Relaxed structures: amorphous SiO2/HfO2 with an oxide layer of 50% Nd and 50% Sm

Each slab has the added oxide between SiO2 below and HfO2 above. Learned potentials melted, quenched and relaxed it. DFT then relaxed only its middle, for up to 12 steps.

A slab (Hf24Nd4O108Si24Sm4), relaxed in r2SCAN:
164
Lattice="10.5 0 0 0 10.5 0 0 0 29" pbc="T T F"
O 4.413 2.258 5.161
O 3.94 5.146 5.211
O 2.058 3.404 5.35
O 4.41 7.723 5.465
O 2.868 0.084 5.622
O 1.858 6.798 5.62
O 5.436 10.142 5.552
Si 3.628 3.621 5.695
O 9.622 7.086 5.669
O 7.02 7.79 5.827
Si 4.308 0.776 5.91
O 0.536 1.276 5.858
Si 3.434 6.524 5.947
O 0.703 9.109 6.039
Si 5.616 8.594 6.116
O 10.113 3.799 6.19
Si 0.883 2.815 6.279
O 7.891 5.193 6.3
Si 0.564 7.515 6.297
Si 8.194 6.815 6.42
Si 1.424 10.497 6.358
O 8.135 2.381 7.011
Si 8.693 3.921 6.964
O 3.928 3.719 7.284
O 4.317 1.161 7.501
O 3.536 6.479 7.557
O 5.439 8.671 7.733
O 1.507 2.741 7.795
O 0.491 7.145 7.893
O 1.609 0.13 7.98
O 6.822 0.281 8.029
O 8.406 7.182 8.001
Si 4.563 2.6 8.238
Si 7.302 1.797 8.295
O 6.127 2.892 8.336
O 8.848 4.271 8.524
Si 1.221 1.483 8.782
Si 9.74 7.282 8.94
Si 6.03 9.64 8.883
Si 3.535 6.355 9.124
O 5.092 6.425 9.577
O 10.392 1.694 9.681
O 2.906 4.98 9.688
O 2.635 7.524 9.72
O 4.747 10.28 9.692
O 7.859 1.78 9.79
O 4.121 2.744 9.762
O 9.97 8.638 9.866
O 2.292 1.135 10.02
Si 8.712 4.84 10.008
O 6.934 8.962 10.05
O 9.663 6.12 10.057
O 7.201 5.098 10.415
Si 3.56 0.212 10.705
Si 9.128 2.076 10.691
Si 3.597 3.948 10.715
Si 5.856 5.861 10.877
O 9.265 3.694 11.016
Si 2.405 7.841 11.291
O 2.742 9.422 11.283
O 4.894 4.662 11.49
Si 10.172 8.619 11.547
O 0.869 7.512 11.71
Si 7.066 8.552 11.655
O 2.612 3.438 11.838
O 6.322 7.092 11.801
O 8.649 8.3 12.033
O 3.963 0.921 12.064
O 9.159 1.421 12.115
O 3.445 6.91 12.13
Sm 1.185 1.525 12.164
O 0.21 9.823 12.517
O 6.565 9.646 12.708
O 0.425 3.026 13.559
Nd 8.703 3.717 13.742
Si 3.626 7.158 13.774
Sm 3.678 3.643 13.86
O 2.585 8.394 13.869
Sm 4.524 10.157 14.033
O 1.919 0.957 14.096
O 5.058 7.731 14.195
O 8.315 5.832 14.31
Nd 8.319 10.326 14.357
O 4.675 1.79 14.633
O 5.903 4.165 14.557
O 3.343 5.817 14.605
Hf 1.219 9.639 14.643
O 7.724 1.997 14.884
O 10.074 8.556 15.012
Sm 6.379 6.24 15.437
Hf 0.788 2.488 15.476
O 10.354 0.511 15.716
O 2.44 3.503 15.714
Hf 5.997 2.549 15.774
O 9.93 3.884 15.766
Nd 9.935 6.352 15.841
O 6.563 10.036 15.802
O 2.826 9.942 15.893
O 5.149 3.828 17.129
Nd 3.22 5.276 17.119
O 8.076 6.542 17.068
O 1.345 6.653 17.218
O 4.984 6.739 17.199
O 5.033 1.327 17.399
O 1.43 1.516 17.441
Hf 3.168 0.131 17.727
O 8.39 0.863 17.674
Hf 6.512 10.351 17.83
Hf 10.307 10.485 17.783
O 9.773 8.622 18.25
O 4.615 9.408 18.315
O 1.637 9.491 18.392
O 10.172 3.482 18.812
O 6.965 8.683 18.757
Hf 5.047 2.752 18.939
O 6.915 3.527 18.914
O 3.107 3.755 18.91
Hf 8.348 7.206 18.921
Hf 1.22 7.567 18.936
Hf 5.082 7.543 18.975
Hf 8.489 2.428 19.084
Hf 1.455 2.647 19.139
O 3.143 6.744 19.355
O 10.256 1.005 19.526
O 6.555 1.087 19.516
O 3.161 1.232 19.489
O 10.154 6.401 19.543
O 6.617 6.312 19.57
O 1.409 2.333 21.154
O 4.91 2.33 21.151
O 8.411 2.33 21.151
O 1.409 7.583 21.161
O 4.909 7.581 21.156
O 8.414 7.58 21.159
O 4.912 10.305 21.348
O 1.412 5.057 21.353
O 4.91 5.057 21.352
O 8.413 5.055 21.351
O 1.412 10.306 21.351
O 8.416 10.304 21.351
Hf 3.162 0.92 21.636
Hf 6.664 0.918 21.636
Hf 10.163 0.92 21.638
Hf 3.161 6.171 21.644
Hf 6.663 6.169 21.642
Hf 10.162 6.171 21.645
Hf 1.411 3.583 22.739
Hf 4.911 3.581 22.737
Hf 8.412 3.581 22.737
Hf 1.412 8.836 22.744
Hf 4.913 8.834 22.74
Hf 8.414 8.833 22.742
O 3.164 2.289 23.107
O 6.662 2.289 23.105
O 10.159 2.288 23.11
O 3.167 7.54 23.116
O 6.66 7.541 23.111
O 10.16 7.538 23.119
O 3.161 4.729 23.167
O 6.662 4.729 23.165
O 10.162 4.729 23.167
O 3.161 9.982 23.163
O 6.664 9.982 23.163
O 10.164 9.98 23.167

A slab (Hf24Nd4O108Si24Sm4), relaxed in r2SCAN:
164
Lattice="10.5 0 0 0 10.5 0 0 0 30" pbc="T T F"
O 0.461 9.756 5.444
O 0.655 1.933 5.55
O 9.621 7.134 5.639
O 3.019 0.403 5.877
O 9.746 4.379 5.943
Si 1.363 0.512 6.053
Si 9.87 8.713 6.138
O 8.379 9.39 6.128
Si 10.28 2.947 6.534
Si 9.252 5.818 6.587
O 5.738 10.232 6.557
Si 4.124 10.233 6.934
O 7.651 5.815 6.992
O 3.642 8.702 6.995
O 8.962 2.128 7.072
O 4.944 6.432 7.071
Si 7.14 9.61 7.185
O 2.16 6.698 7.534
O 0.056 8.493 7.591
O 1.25 0.537 7.67
Si 3.674 7.267 7.706
O 0.745 3.134 7.85
Si 6.43 6.566 7.785
O 6.796 8.162 7.848
O 10.139 5.967 7.943
Si 0.728 7.141 8.186
O 7.773 0.113 8.298
O 4.055 0.388 8.428
Si 8.644 1.46 8.524
Si 0.999 1.764 8.707
O 6.143 5.999 9.307
O 3.961 7.389 9.301
O 10.044 1.477 9.362
O 7.638 2.174 9.662
Si 3.178 0.378 9.784
O 2.209 1.718 9.765
O 0.935 7.354 9.786
O 2.271 9.57 9.949
Si 5.146 6.851 10.267
O 10.147 9.611 10.517
Si 0.977 8.789 10.562
O 5.896 8.162 10.896
O 4.244 0.402 10.968
Si 7.47 1.659 11.216
O 4.539 5.729 11.249
O 7.561 10.472 11.172
Si 6.788 9.167 11.804
O 6.036 1.902 12.007
O 8.728 2.166 12.101
O 1.2 8.687 12.214
Si 4.92 0.746 12.38
O 2.159 4.739 12.443
Nd 10.002 0.191 12.501
Si 3.503 5.591 12.474
O 7.968 8.311 12.511
Nd 10.332 4.145 12.739
O 8.565 5.652 12.699
O 3.146 7.149 12.841
O 1.192 1.808 12.934
O 5.813 9.935 12.914
Si 7.823 6.887 13.338
Si 1.78 7.774 13.435
O 3.756 0.942 13.457
O 6.182 6.892 13.566
O 4.374 5.108 13.81
Si 2.39 1.739 14.021
O 0.736 6.664 13.982
O 9.28 9.889 14.469
O 3.136 3.01 14.682
Si 5.256 6.17 14.681
O 2.022 8.692 14.755
O 0.199 3.884 14.864
O 8.327 7.177 14.899
Sm 2.164 5.033 15.16
O 1.811 1.043 15.403
O 4.137 6.946 15.513
Nd 7.278 10.044 15.531
O 6.337 5.57 15.77
Nd 10.379 8.259 15.876
Si 7.448 6.702 16.273
O 5.989 1.694 16.393
O 8.502 1.974 16.531
Sm 0.193 2.334 16.476
Hf 3.144 8.422 16.546
Sm 3.732 1.791 16.642
O 4.43 9.921 16.563
O 6.7 8.061 16.682
O 1.816 6.425 16.957
O 2.065 3.628 17.054
O 8.643 6.038 17.127
O 8.89 9.659 17.088
O 1.427 9.334 17.295
Si 7.167 2.205 17.352
O 7.067 3.553 18.295
O 4.306 3.039 18.535
O 10.327 3.677 18.498
Hf 1.716 4.981 18.477
O 7.182 1.085 18.636
O 3.468 8.444 18.607
O 0.172 1.012 18.747
O 3.331 0.706 18.817
Sm 5.335 9.881 18.826
Hf 8.829 5.067 18.942
O 3.63 5.699 18.919
O 0.054 6.151 18.917
Hf 8.914 10.247 18.93
O 6.901 5.977 19.003
Hf 5.332 4.663 19.204
Hf 1.733 9.946 19.186
O 7.489 8.971 19.516
O 10.298 9.019 19.588
O 1.923 3.364 20.053
Hf 3.61 2.116 20.282
Hf 0.136 2.376 20.259
Hf 3.555 7.264 20.333
O 8.731 3.488 20.446
Hf 7.123 2.211 20.472
Hf 0.255 7.323 20.5
Hf 6.889 7.357 20.464
O 5.183 8.456 20.527
O 1.964 8.552 20.639
O 5.353 0.857 20.748
O 5.463 3.404 20.726
O 1.764 0.906 20.849
O 8.798 0.894 20.805
O 1.831 6.04 20.844
O 8.816 6.352 20.777
O 5.252 5.995 20.898
O 0.066 2.004 22.515
O 3.563 2.005 22.512
O 7.064 2.006 22.513
O 0.068 7.257 22.509
O 3.566 7.255 22.511
O 7.068 7.257 22.51
O 0.062 4.729 22.709
O 3.566 4.729 22.708
O 7.063 4.728 22.707
O 0.065 9.977 22.709
O 3.565 9.978 22.706
O 7.067 9.98 22.707
Hf 1.815 0.592 22.997
Hf 5.316 0.593 22.995
Hf 8.817 0.594 22.998
Hf 1.814 5.842 22.993
Hf 5.315 5.844 22.994
Hf 8.813 5.842 22.995
Hf 0.064 3.256 24.099
Hf 3.564 3.256 24.097
Hf 7.062 3.256 24.097
Hf 0.065 8.504 24.096
Hf 3.565 8.506 24.095
Hf 7.066 8.507 24.095
O 1.815 1.96 24.47
O 5.314 1.96 24.467
O 8.816 1.962 24.47
O 1.814 4.402 24.52
O 5.314 4.402 24.522
O 8.811 4.402 24.523
O 1.814 7.211 24.464
O 5.317 7.212 24.465
O 8.815 7.211 24.466
O 1.816 9.652 24.523
O 5.314 9.652 24.519
O 8.814 9.653 24.524

A slab (Hf24Nd4O108Si24Sm4), relaxed in r2SCAN:
164
Lattice="10.5 0 0 0 10.5 0 0 0 30" pbc="T T F"
O 3.448 8.718 5.472
O 0.634 7.739 5.626
O 6.03 9.548 5.601
O 8.596 8.468 5.96
O 4.009 0.845 6.068
O 7.993 0.663 6.233
Si 2.166 7.961 6.197
Si 4.506 9.771 6.183
O 9.42 3.087 6.351
O 9.349 5.873 6.443
O 2.666 6.396 6.424
Si 7.485 9.611 6.374
O 3.148 3.468 6.535
Si 9.773 7.464 6.516
O 10.472 0.589 6.617
Si 9.185 1.55 6.911
Si 3.411 1.947 7.13
Si 2.521 4.906 7.132
Si 9.834 4.478 7.157
O 0.948 4.583 7.306
O 1.863 9.152 7.312
Si 1.078 0.036 7.673
O 2.069 1.305 7.789
O 4.611 9.432 7.78
O 7.209 9.273 7.937
O 10.144 7.732 8.093
O 4.399 2.02 8.428
O 8.902 1.745 8.511
O 3.348 5.159 8.489
O 9.188 4.302 8.645
Si 5.838 8.989 8.735
O 0.243 10.16 9.013
O 5.655 7.423 9.123
Si 10.238 8.657 9.417
Si 9.222 2.983 9.568
Si 4.331 2.121 10.03
Si 3.236 4.959 10.093
O 8.791 8.922 10.097
O 5.803 9.893 10.086
O 6.152 4.932 10.309
O 0.109 3.067 10.411
O 3.616 3.469 10.498
Si 5.7 6.572 10.541
O 0.556 7.771 10.516
O 5.827 2.242 10.612
O 8.146 3.143 10.748
O 1.761 5.069 10.707
O 3.482 0.975 10.786
O 4.098 6.08 10.853
Si 6.622 3.589 11.053
O 7.267 6.917 11.055
Si 8.142 8.209 11.366
Si 0.674 4.161 11.515
Si 5.714 9.413 11.62
O 5.144 7.914 11.664
O 10.261 5.48 11.935
Si 0.188 7.06 11.957
O 7.239 9.298 12.213
Si 3.388 0.699 12.392
O 9.243 7.691 12.409
O 4.829 10.311 12.613
O 6.533 3.672 12.674
O 2.015 10.481 12.721
O 0.888 3.342 12.888
O 1.253 7.611 13.043
O 3.799 1.86 13.439
Nd 3.704 7.17 13.417
O 3.033 5.254 13.918
O 5.928 6.029 13.912
Si 6.512 4.52 14.075
Hf 1.183 9.366 14.249
Sm 9.578 2.876 14.301
O 9.315 9.142 14.409
Sm 7.527 7.69 14.455
O 8.081 1.091 14.594
O 8.061 4.641 14.635
Nd 5.727 1.085 14.695
Sm 2.706 3.42 14.713
O 3.087 9 14.74
O 0.121 0.716 14.97
O 6.039 9.244 15.128
Si 9.15 0.009 15.238
O 5.813 3.545 15.188
O 0.666 3.606 15.766
O 0.839 8.638 16.038
O 7.572 7.046 16.529
O 4.404 0.957 16.706
O 9.017 2.669 16.823
Nd 4.512 9.066 16.781
O 8.74 10.131 16.794
O 3.464 3.792 16.924
Si 10.322 3.596 17.13
Nd 7.269 4.646 17.073
O 3.09 7.208 17.058
O 9.732 5.078 17.423
Hf 1.254 8.167 17.802
Hf 8.094 8.431 17.922
Hf 3.537 5.531 18.048
O 5.515 5.853 18.101
Hf 4.08 2.328 18.175
O 9.92 7.555 18.25
O 5.922 2.964 18.445
O 6.243 9.29 18.408
O 0.548 2.979 18.456
O 0.815 10.063 18.515
Sm 9.543 0.984 18.593
O 1.455 6.195 18.795
Hf 9.648 5.762 19.296
O 7.842 6.788 19.331
O 3.158 3.885 19.426
O 8.293 4.217 19.434
O 2.786 8.663 19.41
O 2.843 1.347 19.562
O 8.551 9.558 19.566
O 3.917 6.391 19.922
O 8.005 1.424 20.08
Hf 5.965 6.544 20.061
Hf 1.576 3.055 20.239
Hf 1.781 10.208 20.241
Hf 6.86 3.023 20.269
Hf 6.785 10.154 20.268
Hf 2.142 6.958 20.48
O 0.484 1.332 20.729
O 0.477 4.855 20.735
O 5.601 1.316 20.757
O 0.706 8.365 20.838
O 5.824 4.749 20.854
O 5.759 8.401 20.851
O 1.69 3.096 22.435
O 6.939 3.086 22.436
O 1.692 6.585 22.43
O 6.941 6.588 22.433
O 1.692 10.088 22.434
O 6.942 10.082 22.436
O 4.414 3.086 22.629
O 9.662 3.091 22.627
O 4.416 6.586 22.626
O 9.665 6.588 22.623
O 4.416 10.085 22.626
O 9.667 10.091 22.629
Hf 0.28 1.341 22.919
Hf 5.531 1.335 22.92
Hf 0.283 4.84 22.916
Hf 5.531 4.837 22.919
Hf 0.283 8.337 22.914
Hf 5.534 8.335 22.919
Hf 2.946 3.087 24.018
Hf 8.196 3.088 24.019
Hf 2.947 6.585 24.015
Hf 8.199 6.586 24.017
Hf 2.947 10.084 24.017
Hf 8.197 10.086 24.018
O 1.653 1.343 24.388
O 4.093 1.334 24.442
O 6.903 1.337 24.389
O 9.344 1.339 24.444
O 1.654 4.843 24.392
O 4.096 4.836 24.443
O 6.906 4.84 24.389
O 9.347 4.838 24.442
O 1.655 8.337 24.386
O 4.096 8.335 24.443
O 6.906 8.338 24.393
O 9.347 8.336 24.439

A slab (Hf24Nd4O108Si24Sm4), relaxed in r2SCAN:
164
Lattice="10.5 0 0 0 10.5 0 0 0 29" pbc="T T F"
O 6.463 9.793 5.048
O 0.962 0.732 5.102
O 8.982 10.395 5.109
O 3.79 0.089 5.33
O 9.45 2.54 5.35
O 8.366 7.775 5.286
O 7.145 3.904 5.429
Si 7.912 9.303 5.627
Si 9.97 1.032 5.709
O 9.337 5.275 5.659
O 4.889 5.607 5.732
O 4.597 8.189 5.776
Si 5.062 9.721 5.886
Si 2.286 0.317 5.966
O 4.737 3.018 5.972
Si 8.681 3.822 5.997
Si 5.747 4.28 6.164
Si 9.066 6.73 6.341
Si 4.341 6.861 6.637
O 0.046 7.358 6.671
O 1.889 9.407 6.677
O 2.49 1.681 6.839
O 2.732 6.909 6.982
Si 3.699 2.698 7.162
Si 1.471 7.931 7.235
O 9.979 0.842 7.325
O 7.829 9.237 7.261
O 5.452 10.163 7.425
O 8.748 3.639 7.617
O 8.011 6.479 7.601
O 3.157 4.156 7.702
O 6.177 4.528 7.715
O 5.326 6.929 7.947
O 0.675 4.201 8.341
Si 6.609 5.971 8.321
Si 6.807 9.943 8.315
O 4.516 2.015 8.381
O 7.584 0.889 8.698
Si 9.25 0.785 8.802
Si 9.752 3.7 8.848
O 1.304 8.126 8.819
Si 2.179 4.257 9.002
O 9.591 2.238 9.566
O 6.643 9.107 9.636
O 9.564 10.123 9.85
Si 4.219 2.318 9.929
O 2.662 2.904 9.948
O 6.886 5.886 9.891
O 9.153 4.667 9.998
O 2.3 5.449 10.027
O 4.82 1.024 10.724
O 5.065 3.519 10.653
Si 8.27 5.827 10.733
Nd 0.9 8.913 10.84
Nd 7.24 2.982 11.012
O 8.98 7.192 11.128
O 2.607 10.402 11.363
Nd 7.705 9.237 11.53
Sm 3.272 4.723 11.833
Si 4.132 0.065 11.884
O 5.123 9.241 12.012
O 7.809 5.014 12.084
O 4.383 6.58 12.063
O 10.121 0.035 12.661
Si 5.131 7.758 12.835
O 7.052 1.869 12.851
O 1.531 3.197 12.876
O 6.754 7.509 12.879
O 1.722 8.542 13.002
O 4.038 0.8 13.313
Hf 8.485 6.449 13.532
O 9.238 8.278 13.512
Nd 1.814 0.601 13.677
O 10.09 5.216 13.699
O 2.119 5.558 13.67
Si 0.997 4.348 13.866
Si 9.462 9.808 13.932
O 7.916 10.33 14.105
O 4.449 7.951 14.278
Si 7.36 1.356 14.351
Hf 2.496 7.495 14.452
O 8.339 2.265 15.245
O 10.339 10.119 15.281
O 6.107 1.231 15.436
O 0.807 3.802 15.393
O 8.109 6.212 15.407
O 0.49 7.52 15.447
O 2.242 9.325 15.614
O 2.527 1.738 15.729
Si 0.748 8.963 16.125
O 2.722 6.3 16.189
Hf 4.352 1.636 16.307
Sm 10.256 5.584 16.32
O 5.406 5.722 16.733
Sm 0.673 2.265 17.074
Hf 7.46 2.404 17.14
O 8.258 4.236 17.247
Si 3.916 6.133 17.21
Hf 7.232 6.335 17.259
O 5.388 2.961 17.396
O 6.819 8.223 17.429
O 0.358 8.994 17.665
O 4.176 0.331 17.768
O 9.171 1.467 17.773
O 9.162 6.812 17.974
O 4.149 7.637 17.972
O 0.175 4.225 18.197
O 3.54 4.825 18.187
Hf 5.624 9.454 18.277
O 6.937 0.378 18.537
O 2.008 2.14 18.894
O 6.966 5.416 19.14
Hf 5.306 4.199 19.227
O 1.575 6.846 19.247
Hf 10.268 7.861 19.242
O 7.316 2.842 19.28
Hf 8.819 4.358 19.376
Hf 8.567 0.942 19.642
Hf 3.179 0.79 19.651
Sm 1.805 4.513 19.736
Hf 3.198 7.838 19.741
O 2.175 9.591 19.707
O 9.547 9.645 20.048
O 4.457 2.578 20.128
O 4.73 9.463 20.07
O 9.733 2.601 20.178
O 9.909 5.918 20.218
O 4.362 5.982 20.203
O 3.195 0.812 21.792
O 8.448 0.818 21.778
O 3.196 4.302 21.799
O 8.448 4.314 21.778
O 3.198 7.8 21.792
O 8.45 7.812 21.776
O 0.473 0.814 21.988
O 5.719 0.814 21.976
O 0.474 4.312 21.991
O 5.721 4.312 21.982
O 0.476 7.814 21.983
O 5.722 7.81 21.972
Hf 4.601 2.562 22.278
Hf 9.857 2.564 22.27
Hf 4.603 6.06 22.277
Hf 9.859 6.064 22.266
Hf 4.605 9.56 22.269
Hf 9.86 9.564 22.267
Hf 1.941 0.81 23.379
Hf 7.189 0.815 23.361
Hf 1.939 4.309 23.383
Hf 7.192 4.314 23.363
Hf 1.94 7.809 23.377
Hf 7.192 7.813 23.358
O 8.479 2.568 23.735
O 8.48 6.068 23.73
O 3.232 9.555 23.74
O 8.479 9.564 23.728
O 0.788 2.561 23.807
O 3.232 2.554 23.756
O 6.04 2.564 23.797
O 0.788 6.064 23.803
O 3.231 6.058 23.751
O 6.041 6.067 23.797
O 0.789 9.562 23.804
O 6.041 9.564 23.791

A slab (Hf24Nd4O108Si24Sm4), relaxed in r2SCAN:
164
Lattice="10.5 0 0 0 10.5 0 0 0 30" pbc="T T F"
O 3.967 4.629 5.434
O 3.258 1.998 5.669
O 1.226 3.705 5.726
O 4.621 7.228 5.767
Si 2.859 3.557 6.029
O 6.643 5.344 6.097
Si 5.016 5.669 6.181
O 6.356 9.007 6.432
O 9.648 1.973 6.498
O 9.304 4.615 6.477
O 8.404 7.239 6.535
O 3.869 9.921 6.486
Si 10.417 3.417 6.708
Si 4.815 8.59 6.701
O 8.76 9.915 6.659
Si 3.644 0.997 6.916
Si 8.084 5.656 6.862
Si 7.81 8.662 7.064
Si 8.967 0.831 7.446
O 5.014 1.647 7.505
O 2.965 3.715 7.641
O 4.716 5.544 7.759
O 7.546 1.38 8.005
O 2.458 1.23 8.058
O 0.539 3.223 8.227
O 4.599 8.04 8.23
O 2.336 6.853 8.414
O 8.011 5.58 8.491
Si 2.073 2.758 8.593
O 9.85 0.458 8.741
Si 6.07 1.26 8.652
Si 3.93 6.607 8.657
O 7.625 8.585 8.697
O 5.637 10.237 9.02
O 10.43 6.488 9.214
O 0.984 8.976 9.306
Si 1.213 7.39 9.502
Si 8.95 6.003 9.757
Si 6.706 9.309 9.809
Si 0.131 10.188 9.947
O 5.852 2.201 9.961
O 2.474 3.132 10.094
O 4.302 6.38 10.226
O 7.671 10.324 10.601
O 8.484 4.724 10.687
O 0.907 0.821 10.807
O 5.947 8.351 10.806
O 8.808 7.185 10.882
O 1.124 7.254 11.158
O 9.969 9.385 11.227
Si 5.181 7.079 11.421
Si 5.656 2.323 11.566
Si 2.694 3.236 11.696
Si 10.117 7.833 11.684
Si 7.445 4.876 11.935
O 4.073 2.338 12.029
O 6.432 6.164 11.962
Si 7.895 0.404 12.097
O 9.153 1.489 12.053
O 6.346 3.698 12.07
Si 0.303 1.343 12.265
O 6.462 1.185 12.376
O 1.27 2.715 12.388
O 2.93 4.664 12.36
O 4.273 7.609 12.613
O 8.453 5.002 13.189
O 10.045 7.371 13.191
O 8.036 9.857 13.292
Sm 1.207 5.501 13.609
O 0.517 0.6 13.652
Si 3.886 7.661 14.233
O 2.29 7.269 14.352
Nd 7.956 7.615 14.366
Si 8.582 4.415 14.746
O 8.038 2.94 14.827
Nd 4.489 4.208 14.94
O 4.752 6.467 14.905
O 4.114 9.107 14.904
O 2.232 3.911 15.095
O 10.157 4.629 15.144
Sm 8.358 0.77 15.205
Nd 2.177 1.337 15.161
O 7.594 5.468 15.498
O 9.557 7.675 15.925
O 7.269 9.112 15.932
O 4.203 2.08 16.208
Sm 1.286 8.119 16.392
O 9.696 10.382 16.607
O 1.964 10.263 16.67
O 0.841 2.126 16.793
Hf 0.922 4.123 16.888
Nd 5.189 9.85 16.876
O 7.03 1.082 16.959
O 1.978 5.913 16.969
O 4.793 4.632 17.132
Hf 8.72 8.749 17.423
Sm 7.444 5.108 17.729
O 5.425 7.706 17.83
O 9.623 4.043 17.906
Hf 3.817 6.308 17.961
Hf 0.577 0.427 18.093
Hf 4.384 2.736 18.111
O 2.883 8.155 18.085
O 0.062 8.878 18.328
O 2.457 3.498 18.415
O 8.563 6.94 18.385
O 5.059 0.939 18.727
O 6.382 3.223 18.656
O 7.159 9.55 18.847
Hf 7.163 1.151 18.898
O 9.314 1.414 18.904
O 5.859 5.844 19.421
O 1.887 10.433 19.536
O 3.052 5.91 19.664
Hf 6.136 7.891 19.735
Hf 9.588 3.231 19.885
O 0.396 4.993 19.989
Hf 2.368 8.622 19.954
O 8.231 4.851 20.113
Hf 9.562 6.54 20.147
O 4.319 3.389 20.412
Hf 2.285 4.209 20.354
Hf 6.247 4.181 20.511
O 7.655 2.464 20.648
O 0.858 2.629 20.648
O 4.337 8.2 20.564
O 7.842 7.541 20.742
O 0.743 7.627 20.661
O 2.543 0.874 22.299
O 6.039 0.876 22.297
O 9.538 0.874 22.294
O 2.542 6.125 22.298
O 6.035 6.125 22.299
O 9.54 6.124 22.295
O 2.543 3.401 22.49
O 6.037 3.402 22.492
O 9.542 3.399 22.49
O 2.543 8.651 22.491
O 6.038 8.653 22.489
O 9.54 8.651 22.49
Hf 0.792 2.286 22.778
Hf 4.29 2.284 22.782
Hf 7.789 2.286 22.779
Hf 0.791 7.537 22.776
Hf 4.291 7.534 22.78
Hf 7.79 7.537 22.779
Hf 2.542 4.871 23.881
Hf 6.039 4.87 23.883
Hf 9.542 4.871 23.878
Hf 2.543 10.12 23.882
Hf 6.041 10.122 23.881
Hf 9.541 10.124 23.879
O 0.788 6.165 24.248
O 7.792 6.162 24.249
O 0.787 0.917 24.252
O 4.294 0.915 24.258
O 7.793 0.916 24.254
O 0.794 3.723 24.305
O 4.289 3.721 24.313
O 7.79 3.721 24.305
O 4.29 6.164 24.256
O 0.793 8.976 24.303
O 4.291 8.972 24.308
O 7.79 8.973 24.305

A slab (Hf24Nd4O108Si24Sm4), relaxed in r2SCAN:
164
Lattice="10.5 0 0 0 10.5 0 0 0 30" pbc="T T F"
O 2.502 4.258 5.329
O 5.231 5.897 5.551
O 10.445 3.09 5.748
Si 3.899 4.96 5.979
O 7.493 2.953 6.173
O 7.966 6.501 6.208
Si 1.437 3.488 6.342
O 4.702 3.563 6.306
Si 9.06 3.06 6.688
Si 6.396 6.218 6.695
O 0.376 6.528 6.721
O 2.119 2.193 7.006
O 3.147 6.063 6.951
Si 6.14 3.351 7.055
Si 9.309 6.097 7.091
O 9.16 4.525 7.332
O 6.425 4.864 7.633
Si 1.668 5.991 7.642
O 5.918 7.503 7.551
O 9.197 1.808 7.721
O 1.319 4.409 7.702
O 5.834 2.175 8.125
O 5.696 10.062 8.29
O 3.481 0.656 8.371
O 9.209 6.753 8.539
Si 2.323 1.757 8.559
Si 6.169 8.598 8.711
Si 5.029 0.92 8.79
O 7.749 8.847 8.902
O 0.892 1.212 9.08
O 1.892 6.64 9.121
Si 9.854 1.72 9.204
Si 8.83 7.853 9.636
O 2.952 2.687 9.761
O 9.486 3.114 9.905
O 9.149 0.558 10.092
O 5.557 8.187 10.145
O 10.32 8.146 10.238
O 5.077 1.129 10.37
Si 1.005 6.994 10.532
O 7.923 7.11 10.804
Si 4.025 2.249 10.919
O 4.978 3.53 11.122
Nd 8.074 4.341 11.166
O 0.226 5.693 11.185
O 5.788 5.905 11.281
Si 6.368 7.405 11.301
Si 8.854 0.687 11.658
O 1.992 7.54 11.686
O 7.708 10.093 11.843
O 3.38 1.558 12.221
Si 5.169 4.703 12.219
O 8.423 2.195 12.284
O 10.214 0.709 12.613
O 0.253 3.477 12.599
O 6.319 8.146 12.731
Si 0.03 5.116 12.764
O 3.739 5.074 12.802
O 3.179 9.411 12.897
O 5.463 0.161 13.115
O 6.409 4.31 13.119
O 8.913 5.215 13.067
Si 6.768 9.703 13.125
Si 3.86 0.329 13.194
Si 9.874 2.27 13.222
Si 2.217 8.115 13.216
O 0.864 5.869 13.85
O 0.93 8.626 14.022
O 3.067 7.084 14.26
Si 3.38 5.409 14.367
O 7.692 9.867 14.397
O 3.386 0.874 14.661
O 9.785 2.128 14.775
O 2.614 4.188 15.042
Sm 7.342 5.2 15.093
O 4.797 5.416 15.235
Nd 0.036 10.424 15.245
O 4.663 9.366 15.823
Nd 0.539 6.972 15.892
O 6.695 3.274 16.042
Si 3.492 10.442 16.03
O 6.656 7.051 16.178
O 9.602 8.733 16.285
Nd 4.184 3.19 16.374
O 2.055 9.78 16.448
Sm 7.444 9.075 16.455
O 9.277 5.57 16.647
Sm 4.465 7.302 16.609
O 2.492 6.282 16.949
O 3.689 1.05 17.194
O 6.315 0.501 17.359
O 9.02 0.951 17.44
Hf 7.343 2.191 17.527
O 3.12 3.712 18.363
O 5.535 3.261 18.494
O 0.524 6.838 18.53
Hf 9.436 5.539 18.617
Hf 2.255 5.499 18.729
O 8.027 3.814 18.809
O 4.414 6.099 18.843
O 4.43 8.833 18.777
O 0.542 4.265 18.914
O 7.572 6.422 18.873
O 7.703 9.133 18.909
Sm 2.56 10.385 18.896
O 0.485 9.526 19.042
Hf 9.266 0.014 19.231
Hf 5.867 10.297 19.226
Hf 6.117 5.154 19.314
O 7.357 1.189 19.64
O 2.121 1.779 19.908
O 4.518 0.972 19.967
Hf 3.961 2.854 20.026
O 9.742 1.652 20.307
O 2.377 6.764 20.348
Hf 0.641 7.974 20.39
Hf 0.754 3.055 20.51
O 9.479 6.766 20.506
Hf 4.196 7.706 20.515
Hf 7.715 7.779 20.523
Hf 7.977 2.815 20.608
O 5.965 6.611 20.818
O 6.045 3.851 20.912
O 2.518 4.106 20.942
O 2.539 9.169 20.91
O 9.459 4.096 21.038
O 5.991 9.182 20.957
O 9.34 9.274 20.982
O 0.723 2.821 22.617
O 4.221 2.821 22.617
O 7.723 2.823 22.616
O 0.724 8.071 22.619
O 4.222 8.071 22.62
O 7.726 8.072 22.619
O 0.727 0.097 22.813
O 4.227 0.097 22.813
O 7.727 0.098 22.81
O 0.729 5.348 22.814
O 4.228 5.347 22.813
O 7.728 5.35 22.811
Hf 2.477 4.233 23.103
Hf 5.978 4.234 23.101
Hf 9.478 4.235 23.101
Hf 2.476 9.483 23.105
Hf 5.977 9.485 23.102
Hf 9.477 9.484 23.103
Hf 0.727 1.57 24.201
Hf 4.228 1.57 24.201
Hf 7.728 1.571 24.2
Hf 0.729 6.819 24.203
Hf 4.229 6.818 24.203
Hf 7.729 6.819 24.203
O 2.478 0.422 24.627
O 5.979 0.423 24.626
O 9.477 0.422 24.627
O 2.474 2.863 24.576
O 5.975 2.864 24.572
O 9.474 2.864 24.573
O 2.48 5.671 24.628
O 5.98 5.672 24.627
O 9.479 5.673 24.627
O 2.474 8.113 24.578
O 5.975 8.114 24.575
O 9.477 8.114 24.576
